Relaxed crystal structures

NiPt3Be2 (P4/mmm), relaxed in r2SCAN:
{"group": "P4/mmm", "cell": {"a": 2.735, "c": 9.498}, "sites": [["Ni", "1a", 0, 0, 0], ["Be", "2h", 0.5, 0.5, 0.1326], ["Pt", "2g", 0, 0, 0.2762], ["Pt", "1d", 0.5, 0.5, 0.5]]}

Pt2Be (P4/mmm), relaxed in r2SCAN:
{"group": "P4/mmm", "cell": {"a": 2.78, "c": 9.822}, "sites": [["Pt", "1a", 0, 0, 0], ["Be", "2h", 0.5, 0.5, 0.1517], ["Pt", "2g", 0, 0, 0.2875], ["Pt", "1d", 0.5, 0.5, 0.5]]}

VWNiPt3 (Pmm2), relaxed in r2SCAN:
{"group": "Pmm2", "cell": {"a": 2.731, "b": 3.784, "c": 8.227}, "sites": [["V", "1a", 0, 0, 0.005], ["W", "1d", 0.5, 0.5, 0.489], ["Ni", "1a", 0, 0, 0.3327], ["Pt", "1a", 0, 0, 0.6524], ["Pt", "1d", 0.5, 0.5, 0.8429], ["Pt", "1d", 0.5, 0.5, 0.1745]]}

VWNiPt3 (Pmmn), relaxed in r2SCAN:
{"group": "Pmmn", "origin": 2, "cell": {"a": 2.726, "b": 3.815, "c": 16.351}, "sites": [["Ni", "2a", 0.25, 0.25, 0.0346], ["W", "2a", 0.25, 0.25, 0.8859], ["Pt", "2a", 0.25, 0.25, 0.1947], ["Pt", "2a", 0.25, 0.25, 0.7111], ["V", "2a", 0.25, 0.25, 0.3729], ["Pt", "2a", 0.25, 0.25, 0.5457]]}

W2NiPt3 (Pma2), relaxed in r2SCAN:
{"group": "Pma2", "cell": {"a": 4.47, "b": 4.764, "c": 8.18}, "sites": [["W", "2c", 0.25, 0.1798, 0.003], ["W", "2c", 0.25, 0.6843, 0.4893], ["Ni", "2c", 0.25, 0.1693, 0.3306], ["Pt", "2c", 0.25, 0.179, 0.6526], ["Pt", "2c", 0.25, 0.6787, 0.8351], ["Pt", "2c", 0.25, 0.6793, 0.1749]]}
